Relaxed structures: amorphous SiO2/HfO2 with an oxide layer of 75% Zr and 25% Ba

Each slab has the added oxide between SiO2 below and HfO2 above. Learned potentials melted, quenched and relaxed it. DFT then relaxed only its middle, for up to 12 steps.

A slab (Ba2Hf24O110Si24Zr6), relaxed in r2SCAN:
166
Lattice="10.5 0 0 0 10.5 0 0 0 29" pbc="T T F"
O 6.755 5.609 5.137
O 3.919 6.022 5.127
O 9.316 6.219 5.144
O 10.026 8.776 5.143
O 8.464 3.611 5.311
O 1.366 6.71 5.31
O 8.96 0.891 5.526
Si 8.218 5.173 5.71
Si 10.4 7.28 5.711
O 2.693 2.35 5.824
Si 5.292 5.45 5.81
O 5.055 3.831 5.878
O 0.951 0.298 5.991
Si 9.948 10.167 5.994
Si 8.991 2.382 6.23
Si 2.692 6.386 6.161
O 4.995 1.237 6.518
Si 4.161 2.634 6.496
O 0.071 2.704 6.503
Si 1.38 1.749 6.589
O 3.12 7.67 7.055
O 5.299 9.043 7.13
O 5.401 6.365 7.177
O 2.547 5.173 7.254
O 8.339 5.241 7.329
O 10.437 7.407 7.342
O 9.418 9.768 7.492
Si 5.199 0.071 7.644
O 8.08 2.36 7.584
Si 4.609 7.704 7.712
O 3.86 3.095 8.018
O 1.715 1.569 8.153
Si 9.597 8.398 8.342
O 6.625 0.3 8.352
O 3.906 0.121 8.623
Si 3.162 4.442 8.582
O 8.208 7.57 8.611
Si 8.342 5.941 8.77
Si 7.723 1.409 8.856
Si 2.57 0.797 9.265
O 4.367 7.818 9.308
O 4.213 5.302 9.434
O 9.121 0.807 9.489
O 1.992 4.14 9.596
O 9.627 5.343 9.635
O 7.057 5.559 9.66
O 10.021 8.802 9.847
O 1.355 10.412 9.914
O 7.036 2.316 9.999
Si 10.258 10.392 10.193
Si 4.142 6.616 10.398
O 2.887 1.826 10.465
Si 1.95 3.097 10.834
O 0.327 3.057 10.867
Si 9.965 4.468 10.995
Si 6.708 5.784 11.257
Si 7.19 3.068 11.424
O 2.848 6.558 11.352
O 5.398 6.72 11.39
O 8.636 3.774 11.587
O 6.161 4.28 11.684
O 9.931 0.018 11.782
O 0.302 5.449 12.019
O 7.889 6.419 12.086
O 2.631 3.694 12.18
O 7.021 1.996 12.626
Ba 9.649 7.789 12.829
O 1.253 1.67 12.929
Hf 2.127 5.569 12.935
Si 0.072 0.638 13.137
O 0.663 9.842 13.936
O 1.94 7.325 13.98
O 9.454 1.148 14.227
Zr 2.505 2.667 14.152
O 3.598 4.547 14.301
O 3.714 1.055 14.445
O 1.082 4.222 14.379
Zr 7.557 2.138 14.484
O 8.573 3.74 15.11
O 4.209 8.37 15.205
Si 2.657 7.796 15.342
O 5.773 2.956 15.399
O 6.801 0.575 15.557
O 6.977 8.326 15.614
Zr 0.338 10.441 15.814
O 1.036 1.964 15.915
Zr 10.395 3.828 15.917
Zr 4.825 1.19 16.003
O 5.562 6.208 15.992
Si 5.505 7.82 16.014
Zr 4.482 4.532 16.076
O 2.788 6.422 16.209
O 1.898 8.986 16.224
O 9.249 9.497 16.191
O 3.391 2.771 16.412
O 0.049 5.683 16.59
Ba 7.936 5.915 16.952
Hf 7.508 9.645 17.165
O 5.525 8.383 17.585
O 3.469 0.409 17.652
O 8.992 3.509 17.727
O 6.063 0.805 17.93
Hf 2.151 2.125 17.936
O 1.086 3.884 17.928
O 6.119 3.898 17.901
Hf 1.727 5.926 17.865
O 0.868 0.435 17.969
O 8.607 0.687 18.126
O 3.595 4.838 18.069
O 0.626 7.701 18.118
Hf 2.048 9.181 18.43
Hf 7.444 2.365 18.473
O 8.34 8.386 18.557
O 3.073 7.398 18.676
O 3.582 2.4 19.358
Hf 4.856 4.129 19.428
O 8.839 5.719 19.402
Hf 4.715 0.616 19.472
Hf 10.017 4.086 19.452
Hf 9.776 7.478 19.543
Hf 4.84 7.849 19.505
Hf 10.022 0.761 19.555
O 3.452 9.542 19.83
O 0.836 2.268 19.87
O 0.853 5.769 19.902
O 5.639 5.991 19.916
O 6.047 2.379 20.018
O 8.77 2.442 19.999
O 0.533 9.421 19.987
O 5.996 9.473 20.016
O 4.808 0.65 21.632
O 10.058 0.655 21.63
O 4.812 4.151 21.632
O 10.061 4.156 21.631
O 10.065 7.649 21.633
O 4.814 7.656 21.635
O 2.083 0.65 21.826
O 7.333 0.651 21.829
O 2.087 4.151 21.828
O 7.337 4.152 21.826
O 2.092 7.65 21.826
O 7.339 7.649 21.828
Hf 0.969 2.401 22.113
Hf 6.218 2.402 22.116
Hf 0.971 5.901 22.116
Hf 6.223 5.9 22.117
Hf 0.972 9.399 22.113
Hf 6.22 9.399 22.117
Hf 3.554 0.649 23.215
Hf 8.803 0.651 23.214
Hf 3.554 4.148 23.216
Hf 8.806 4.151 23.216
Hf 3.558 7.649 23.218
Hf 8.808 7.65 23.216
O 2.405 2.398 23.642
O 4.846 2.4 23.585
O 7.656 2.402 23.643
O 10.096 2.403 23.582
O 2.408 5.901 23.646
O 4.849 5.898 23.586
O 7.659 5.9 23.645
O 10.1 5.901 23.588
O 2.407 9.399 23.642
O 4.849 9.402 23.59
O 7.658 9.399 23.643
O 10.098 9.403 23.581

A slab (Ba2Hf24O110Si24Zr6), relaxed in r2SCAN:
166
Lattice="10.5 0 0 0 10.5 0 0 0 29" pbc="T T F"
O 10.09 9.16 5.185
O 9.346 1.275 5.269
O 10.116 6.56 5.254
O 9.196 4.045 5.401
O 2.081 8.043 5.494
Si 0.441 7.893 5.766
O 7.469 5.895 5.935
Si 9.087 5.543 6.046
Si 9.2 10.285 5.961
O 4.703 9.292 6.085
O 7.614 9.796 6.057
Si 9.341 2.633 6.19
O 4.55 5.86 6.242
O 5.853 1.203 6.251
Si 3.198 8.731 6.566
Si 6.062 10.117 6.596
O 5.995 3.833 6.712
Si 6.083 5.442 6.708
O 0.166 2.857 7.092
Si 6.465 2.39 7.194
O 8.076 2.392 7.17
O 2.293 9.936 7.161
Si 3.392 6.002 7.443
O 0.282 7.858 7.408
O 10.027 10.475 7.366
O 1.754 5.787 7.509
O 9.614 5.577 7.622
O 3.493 7.612 7.719
Si 1.002 10.329 8.06
O 6.267 6.156 8.151
Si 0.398 6.431 8.218
O 6.15 9.936 8.213
O 3.85 4.76 8.412
O 1.461 1.271 8.642
Si 0.568 2.601 8.634
O 6.029 2.026 8.712
O 1.532 3.706 9.285
Si 6.264 0.595 9.39
O 9.67 2.414 9.418
O 1.04 9.544 9.491
Si 6.747 5.752 9.63
Si 3.038 4.146 9.758
O 7.249 4.22 9.833
O 0.236 6.366 9.793
O 7.824 0.416 9.934
O 8.071 6.675 9.957
O 3.89 2.904 10.376
Si 9.039 1.398 10.491
O 5.185 0.539 10.609
O 5.597 6.068 10.736
Si 9.438 6.238 10.778
O 2.81 5.257 10.903
Si 1.25 10.333 10.931
O 2.553 0.821 11.119
O 10.278 0.611 11.152
Si 4 1.548 11.287
Si 7.816 3.857 11.351
O 9.18 4.766 11.425
O 8.249 2.316 11.559
Ba 7.301 8.7 11.776
O 9.618 7.316 11.908
O 1.386 9.273 12.068
O 6.559 4.17 12.305
Si 5.726 5.592 12.346
Si 2.618 5.337 12.548
O 4.47 1.898 12.805
O 1.654 4.109 13.011
O 4.257 5.27 13.044
O 6.634 6.674 13.041
O 2.054 6.754 13.049
Hf 0.407 8.069 13.287
O 9.063 9.059 13.729
O 6.462 9.747 13.851
Zr 0.227 3.072 14.117
O 8.722 3.538 14.117
Si 4.828 1.873 14.446
O 9.884 1.105 14.544
O 6.53 1.952 14.695
O 0.084 6.79 14.834
O 1.399 9.073 14.853
Zr 8.226 10.345 14.912
O 4.256 0.474 14.996
O 1.772 1.985 15.039
Si 7.574 3.178 15.228
Zr 5.118 9.147 15.222
O 4.197 3.119 15.322
O 5.266 7.122 15.281
O 6.656 4.497 15.418
Ba 8.115 6.693 15.413
Zr 4.778 5.243 15.682
Zr 0.843 0.279 15.794
O 0.331 3.955 15.828
O 2.685 5.337 15.773
Hf 1.737 7.146 15.843
O 6.792 9.441 16.284
O 9.63 9.663 16.316
O 3.326 8.481 16.433
O 8.341 2.684 16.581
Zr 2.283 3.337 16.649
O 0.76 1.915 17.346
O 4.646 5.198 17.621
O 0.843 7.365 17.561
Hf 9.842 3.705 17.69
O 8.658 5.29 17.651
O 1.363 10.034 17.867
O 4.803 10.477 17.933
O 1.23 4.534 18.04
O 8.29 0.012 18.265
O 8.032 7.913 18.255
Hf 9.916 9.008 18.346
Hf 3.273 9.063 18.328
Hf 6.587 9.344 18.296
O 3.047 2.278 18.492
O 5.163 7.979 18.686
Hf 1.191 1.172 19.232
O 6.341 2.428 19.184
O 9.781 2.402 19.296
Hf 4.664 1.395 19.382
Hf 1.205 6.144 19.36
Hf 4.604 6.125 19.377
Hf 8.375 6.235 19.391
O 2.819 7.467 19.371
Hf 8.022 1.469 19.537
O 10.064 7.525 19.682
O 2.959 0.026 19.881
O 9.954 5.013 19.907
O 6.504 5.494 19.882
O 10.225 10.339 19.873
O 2.962 5.07 19.973
O 6.412 10.461 19.986
O 1.213 6.356 21.549
O 1.218 1.109 21.552
O 4.729 1.103 21.557
O 8.229 1.108 21.554
O 4.729 6.353 21.551
O 8.217 6.359 21.552
O 1.218 3.833 21.743
O 4.721 3.827 21.741
O 8.219 3.832 21.745
O 1.224 9.083 21.739
O 4.726 9.08 21.744
O 8.225 9.081 21.75
Hf 2.97 4.946 22.03
Hf 6.47 4.95 22.035
Hf 9.967 4.951 22.033
Hf 2.975 10.199 22.036
Hf 6.477 10.198 22.038
Hf 9.974 10.203 22.036
Hf 1.219 2.366 23.134
Hf 4.722 2.365 23.136
Hf 8.221 2.365 23.136
Hf 1.221 7.616 23.13
Hf 4.723 7.613 23.133
Hf 8.223 7.613 23.137
O 2.971 1.074 23.503
O 6.478 1.075 23.507
O 9.974 1.075 23.51
O 2.971 6.323 23.495
O 6.472 6.323 23.509
O 9.968 6.324 23.505
O 2.97 3.515 23.561
O 6.467 3.516 23.565
O 9.969 3.517 23.563
O 2.971 8.763 23.561
O 6.471 8.765 23.566
O 9.977 8.766 23.563

A slab (Ba2Hf24O110Si24Zr6), relaxed in r2SCAN:
166
Lattice="10.5 0 0 0 10.5 0 0 0 29" pbc="T T F"
O 8.869 8.301 5.214
O 10.175 5.834 5.336
O 0.759 0.532 5.472
O 0.396 3.266 5.517
O 6.502 7.397 5.462
O 6.655 10.052 5.465
O 6.299 2.237 5.601
O 8.28 4 5.616
O 0.887 8.255 5.776
Si 10.03 7.358 5.902
Si 7.415 8.677 5.859
Si 9.808 4.388 6.01
O 5.803 4.938 6.014
Si 6.811 3.659 6.207
Si 0.844 1.93 6.322
Si 6.358 0.833 6.446
Si 0.954 9.727 6.457
Si 6.037 6.415 6.657
O 2.39 1.992 6.885
O 2.43 9.941 7.126
O 4.859 0.7 7.162
O 7.738 0.859 7.344
O 4.779 7.23 7.299
O 10.222 1.77 7.522
O 9.678 7.114 7.465
O 7.6 8.695 7.501
O 10.159 9.803 7.48
Si 3.263 0.778 7.596
O 9.866 4.404 7.625
O 6.827 3.411 7.804
O 7.197 6.24 7.815
Si 9.21 0.554 7.991
Si 8.287 7.394 8.234
O 2.878 5.903 8.366
O 4.265 3.652 8.623
Si 3.914 7.117 8.642
Si 5.825 3.393 9.025
O 1.52 3.763 8.984
Si 10.494 4.355 9.08
Si 2.957 4.478 9.103
O 3.199 0.885 9.202
O 3.06 8.393 9.159
O 9.031 0.436 9.615
O 5.874 1.925 9.686
O 0.088 5.786 9.823
O 8.655 7.543 9.801
O 9.46 3.472 9.931
O 4.721 6.604 9.972
O 6.435 4.449 10.054
O 0.737 8.157 10.446
Si 10.03 7.091 10.588
Si 2.31 8.403 10.607
O 3.197 4.723 10.724
Si 3.059 0.806 10.801
Si 8.678 0.546 11.208
Si 5.875 1.564 11.254
O 2.459 9.871 11.27
O 2.22 2.019 11.378
O 7.056 0.512 11.49
Si 4.077 5.993 11.474
O 4.511 0.753 11.572
Si 9.4 3.499 11.558
O 3.087 7.387 11.643
Si 6.568 4.423 11.661
O 9.167 1.937 11.89
O 5.978 2.945 12.108
O 0.28 4.098 12.085
O 8.133 4.42 12.071
O 5.626 5.664 12.117
O 9.739 6.855 12.152
O 9.174 9.864 12.166
Zr 2.195 3.685 12.477
O 3.417 5.34 12.994
Ba 4.332 9.039 13.535
O 3.672 2.829 13.752
Si 9.659 7.087 13.751
Zr 8.733 9.764 14.142
O 8.136 7.534 14.179
O 10.473 8.446 14.207
O 1.339 3.259 14.307
O 10.166 5.857 14.628
O 6.742 9.648 14.737
Zr 4.324 4.482 14.814
O 8.797 0.999 14.929
O 6.236 4.653 14.954
O 1.019 0.447 15.133
O 4.232 0.524 15.199
Hf 2.627 1.8 15.236
O 2.639 8.5 15.384
O 5.092 7.269 15.538
O 2.6 5.473 15.593
Zr 0.665 4.528 15.699
O 9.427 3.415 15.897
Hf 6.973 7.752 15.912
Hf 0.843 9.031 16.115
Zr 5.952 0.562 16.221
O 3.762 3.083 16.327
Hf 10.056 1.449 16.399
Hf 7.616 4.109 16.354
O 9.22 9.058 16.46
O 6.662 2.371 16.575
Hf 3.319 7.088 16.604
O 1.302 2.655 16.729
O 7.687 6.219 16.952
O 6.611 9.204 17.306
O 0.911 0.021 17.534
O 1.44 7.605 17.514
O 4.337 5.256 17.562
O 1.095 5.005 17.74
O 8.796 0.888 17.853
O 4.978 0.521 17.963
Hf 2.733 3.814 18.003
O 8.138 4.127 18.238
O 4.058 7.772 18.389
Hf 8.679 9.502 18.576
O 9.506 7.533 18.912
Hf 5.173 9.372 18.997
O 2.449 2.279 19.148
Hf 8.095 5.958 19.126
Zr 0.838 6.414 19.23
O 6.468 7.365 19.245
Hf 4.872 6.09 19.324
Hf 1.557 0.539 19.355
Ba 6.902 2.206 19.387
O 2.928 5.176 19.718
O 6.394 4.859 19.845
O 9.97 5.163 19.831
O 3.123 9.946 19.773
O 6.92 10.007 19.765
O 10.164 10.123 19.813
O 1.296 0.959 21.442
O 4.8 0.955 21.441
O 8.304 0.958 21.445
O 8.307 6.207 21.449
O 1.3 6.21 21.453
O 4.802 6.205 21.45
O 1.303 3.683 21.649
O 4.799 3.679 21.639
O 8.305 3.681 21.644
O 1.304 8.93 21.641
O 4.805 8.928 21.635
O 8.308 8.93 21.639
Hf 3.053 4.797 21.937
Hf 6.552 4.796 21.93
Hf 10.054 4.799 21.938
Hf 3.054 10.045 21.921
Hf 6.556 10.046 21.924
Hf 10.055 10.049 21.927
Hf 1.301 2.207 23.031
Hf 4.8 2.207 23.026
Hf 8.302 2.21 23.031
Hf 1.305 7.463 23.036
Hf 4.806 7.461 23.031
Hf 8.307 7.462 23.032
O 3.05 0.914 23.392
O 6.551 0.914 23.397
O 10.052 0.917 23.402
O 3.054 6.168 23.407
O 6.557 6.166 23.402
O 10.054 6.169 23.411
O 3.054 3.356 23.464
O 6.549 3.356 23.454
O 10.051 3.358 23.463
O 3.057 8.611 23.455
O 6.555 8.608 23.453
O 10.056 8.613 23.459

A slab (Ba2Hf24O110Si24Zr6), relaxed in r2SCAN:
166
Lattice="10.5 0 0 0 10.5 0 0 0 29" pbc="T T F"
O 4.819 0.511 5.159
O 2.461 5.691 5.323
O 5.513 8.206 5.311
O 1.726 8.403 5.426
O 7.354 10.024 5.427
O 10.147 10.12 5.399
O 2.208 0.648 5.487
O 3.628 3.132 5.513
O 5.112 5.533 5.5
O 7.657 6.452 5.464
O 10.402 6.494 5.693
Si 3.611 1.467 5.836
Si 5.764 9.775 5.755
Si 3.704 4.766 5.926
Si 6.106 6.777 5.903
Si 1.202 9.896 5.906
Si 1.471 6.856 5.961
Si 8.765 9.824 6.244
Si 8.962 6.721 6.435
O 8.879 8.307 6.84
O 8.666 0.412 7.434
O 3.866 1.414 7.436
O 5.441 9.821 7.362
O 3.632 4.993 7.546
O 6.324 6.992 7.508
O 1.096 9.805 7.51
O 8.414 3.063 7.581
O 1.766 6.825 7.57
O 8.94 5.704 7.715
Si 7.987 1.631 8.23
Si 5.03 0.634 8.253
O 6.371 1.542 8.303
Si 3.048 6.274 8.391
Si 8.961 4.293 8.511
O 4.09 7.516 8.589
O 0.04 3.918 8.872
Si 5.636 7.181 8.972
O 0.458 1.29 9.086
Si 0.928 10.259 9.064
O 4.748 0.324 9.755
O 8.323 1.624 9.812
O 2.842 5.584 9.834
O 5.52 5.734 9.759
Si 0.491 2.722 9.885
O 8.198 4.234 9.94
O 2.3 10.092 9.905
O 6.237 8.294 9.996
O 10.495 9.264 10.016
O 2.003 2.85 10.393
Si 4.238 5.17 10.587
Si 3.598 10.399 10.766
Si 8.419 2.871 10.892
O 4.351 3.587 10.956
O 10.04 2.753 11.189
O 9.827 7.131 11.534
Si 0.156 8.582 11.468
Si 5.855 8.942 11.485
O 4.196 9.124 11.523
Si 3.078 2.728 11.554
O 3.474 1.159 11.768
O 4.069 5.955 11.967
O 1.579 7.721 11.981
O 6.624 10.182 12.093
O 7.569 2.878 12.2
O 0.996 4.871 12.17
Si 0.58 6.377 12.291
O 6.017 7.744 12.584
O 0.018 9.424 12.846
O 2.854 3.163 13.082
Si 4.914 6.687 13.092
Ba 5.701 2.197 13.505
O 5.921 5.539 13.697
O 0.467 6.492 13.955
Zr 1.442 4.154 14.113
O 3.771 7.286 14.096
Zr 1.602 8.568 14.177
Ba 8.095 9.734 14.159
O 2.702 10.111 14.408
O 0.211 2.653 14.55
Si 6.894 5.702 14.983
O 7.743 7.111 15.05
O 8.203 4.725 15.073
O 7.911 1.574 15.182
O 2.86 4.918 15.292
Zr 9.644 6.531 15.598
O 10.477 8.431 15.605
Zr 9.102 2.942 15.656
O 5.129 0.988 15.981
O 0.191 4.812 15.97
O 5.808 5.317 16.115
Zr 3.743 6.486 16.069
Zr 3.893 9.929 16.061
O 2.408 8.143 16.152
O 5.163 8.362 16.152
O 9.979 2.807 17.59
O 10.163 6.707 17.593
O 2.268 10.337 17.615
O 7.372 3.127 17.676
O 2.288 6.166 17.682
Hf 0.773 8.515 17.718
O 10.172 10.2 17.722
O 4.846 3.165 17.806
O 7.318 10.008 17.774
Hf 5.921 1.377 17.888
O 2.007 3.025 17.886
Hf 0.833 4.728 17.944
O 4.789 6.553 17.922
O 7.378 6.606 17.901
O 4.836 10.038 17.986
Hf 6.012 8.317 18.142
Hf 0.793 1.333 18.244
Hf 6.031 4.809 18.16
Hf 8.603 3.026 19.309
Hf 3.458 3.111 19.339
O 9.784 4.798 19.273
Hf 8.736 6.632 19.34
Hf 8.642 10.084 19.285
Hf 3.369 6.535 19.396
O 9.821 8.367 19.36
Hf 3.417 10.064 19.402
O 4.526 1.365 19.486
O 1.991 8.35 19.503
O 9.815 1.338 19.644
O 7.253 1.36 19.69
O 4.557 4.831 19.655
O 4.546 8.291 19.65
O 2.01 1.252 19.837
O 1.976 4.828 19.806
O 7.296 4.756 19.801
O 7.313 8.349 19.822
O 3.142 3.066 21.447
O 3.137 6.564 21.447
O 3.143 10.079 21.448
O 8.395 3.066 21.465
O 8.39 6.57 21.464
O 8.399 10.076 21.465
O 0.61 6.565 21.648
O 0.612 3.066 21.651
O 5.869 3.068 21.657
O 5.864 6.57 21.651
O 0.615 10.068 21.653
O 5.87 10.071 21.656
Hf 1.73 1.318 21.933
Hf 1.726 4.816 21.931
Hf 6.98 4.819 21.947
Hf 1.724 8.317 21.93
Hf 6.979 8.319 21.948
Hf 6.984 1.319 21.951
Hf 4.389 3.067 23.038
Hf 9.646 3.064 23.048
Hf 4.388 6.567 23.035
Hf 9.644 6.564 23.047
Hf 4.392 10.071 23.036
Hf 9.649 10.066 23.048
O 3.098 1.323 23.409
O 8.353 1.318 23.427
O 3.095 4.819 23.404
O 8.348 4.817 23.421
O 3.095 8.32 23.399
O 8.349 8.319 23.421
O 0.296 1.315 23.468
O 5.539 1.318 23.47
O 0.291 4.815 23.466
O 5.535 4.821 23.465
O 0.292 8.312 23.463
O 5.534 8.318 23.467

A slab (Ba2Hf24O110Si24Zr6), relaxed in r2SCAN:
166
Lattice="10.5 0 0 0 10.5 0 0 0 29" pbc="T T F"
O 3.666 2.724 5.233
O 3.032 5.545 5.156
O 1.016 7.548 5.191
O 10.329 9.98 5.382
O 8.821 7.913 5.457
O 4.324 0.111 5.618
O 6.169 8.656 5.581
O 1.853 0.997 5.764
O 6.963 6.157 5.821
Si 2.386 6.914 5.838
O 3.54 8.05 5.819
O 9.912 2.078 5.878
Si 3.625 4.202 5.923
Si 10.304 8.427 5.86
Si 3.38 1.358 6.085
Si 7.364 7.682 6.125
Si 0.332 0.782 6.2
Si 4.714 9.126 6.162
O 7.902 3.769 6.31
O 5.187 4.408 6.29
O 10.488 4.592 6.601
Si 9.413 3.357 6.745
Si 6.7 4.818 6.667
O 2.556 3.998 7.146
O 1.871 6.428 7.322
O 10.494 8.426 7.49
Si 1.29 4.928 7.558
O 3.558 1.579 7.692
O 7.48 7.823 7.724
O 0.295 0.471 7.803
O 4.841 9.188 7.764
O 9.469 2.91 8.306
O 6.757 5.049 8.278
Si 10.331 9.633 8.579
O 4.723 3.605 8.906
Si 4.287 2.059 9.031
O 8.791 9.759 9.047
O 0.812 4.575 9.075
O 5.405 0.888 9.244
Si 7.748 8.494 9.185
Si 5.058 9.796 9.237
Si 5.845 4.575 9.516
Si 10.338 3.37 9.614
O 6.355 9.017 9.83
O 0.892 9.273 9.751
O 3.641 9.537 9.993
O 0.723 2.162 10.247
O 8.533 7.503 10.183
O 3.331 2.06 10.303
O 5.185 5.79 10.364
O 6.632 3.577 10.511
Si 2.195 9.457 10.7
O 9.379 3.74 10.858
Si 2.034 1.884 11.201
O 2.763 5.635 11.421
O 0.227 6.586 11.435
O 1.879 0.285 11.563
Si 9.168 7.086 11.617
Si 4.371 5.659 11.798
O 2.276 8.23 11.761
Si 6.117 3.154 11.995
O 8.312 5.78 12.034
O 5.757 1.593 12.088
Si 1.708 6.69 12.079
Si 8.8 4.273 12.283
O 4.925 4.207 12.412
O 2.045 2.647 12.575
O 7.492 3.42 12.841
O 9.071 8.181 12.79
O 4.589 6.802 12.891
Ba 9.814 1.052 12.995
O 4.807 9.824 13.359
Si 5.536 0.758 13.524
O 9.766 3.994 13.524
O 1.828 6.707 13.676
Zr 3.467 8.41 13.934
O 7.065 0.582 14.094
O 4.59 1.791 14.326
Zr 2.718 2.468 14.581
O 2.087 9.647 14.558
O 0.897 1.59 14.783
Hf 8.855 7.852 14.806
O 8.014 6.009 14.908
O 2.823 4.355 15.087
O 9.726 9.886 15.171
Ba 5.301 5.494 15.28
Zr 8.665 4.176 15.385
Zr 1.378 5.78 15.613
O 10.436 7.169 15.623
O 3.648 7.607 15.707
O 7.226 8.582 15.796
Zr 7.923 0.37 15.928
O 6.843 3.56 15.891
Hf 1.049 0.013 15.968
O 9.065 2.08 16.132
O 0.074 4.331 16.175
O 2.808 1.612 16.504
O 6.563 1.048 17.096
O 2.063 6.265 17.394
O 1.908 9.292 17.503
O 8.459 9.654 17.648
O 4.904 4.107 17.651
O 8.533 4.332 17.659
Hf 6.786 2.927 17.836
Hf 10.188 2.927 17.827
O 5.244 6.797 17.799
Hf 3.411 7.849 17.817
Zr 6.746 8.38 17.796
O 4.92 9.359 17.776
O 0.37 0.959 18.001
Hf 3.4 2.711 18.089
O 1.608 3.645 18.087
O 8.479 1.994 18.834
O 5.264 1.997 18.95
O 7.535 7.002 18.96
O 10.428 6.459 19.232
Hf 1.547 10.274 19.237
Hf 4.856 0.121 19.348
Hf 8.658 0.104 19.327
O 2.984 1.177 19.311
Hf 1.57 5.373 19.266
Hf 4.975 5.355 19.281
Hf 8.721 5.493 19.35
O 3.288 6.589 19.48
O 6.765 4.284 19.696
O 6.785 9.683 19.682
O 10.255 3.936 19.754
O 3.399 4.07 19.81
O 3.284 9.21 19.775
O 10.275 9.522 19.862
O 1.542 0.026 21.446
O 5.049 0.028 21.441
O 8.552 0.023 21.45
O 1.538 5.274 21.446
O 5.048 5.273 21.442
O 8.544 5.273 21.446
O 1.542 2.749 21.634
O 8.543 2.745 21.635
O 5.045 2.752 21.635
O 1.546 8.002 21.637
O 5.05 8.004 21.625
O 8.552 7.998 21.637
Hf 3.293 3.87 21.927
Hf 6.796 3.87 21.929
Hf 10.292 3.868 21.927
Hf 3.299 9.121 21.924
Hf 6.803 9.121 21.924
Hf 10.299 9.121 21.935
Hf 1.545 1.285 23.026
Hf 5.046 1.286 23.024
Hf 8.545 1.284 23.03
Hf 1.543 6.535 23.026
Hf 5.046 6.538 23.019
Hf 8.545 6.533 23.027
O 3.294 5.249 23.392
O 6.797 5.248 23.398
O 10.293 5.244 23.398
O 3.3 7.688 23.449
O 6.794 7.689 23.449
O 3.301 10.497 23.391
O 6.797 10.498 23.393
O 10.3 10.496 23.407
O 3.294 2.438 23.454
O 6.794 2.439 23.459
O 10.293 2.437 23.455
O 10.296 7.686 23.462
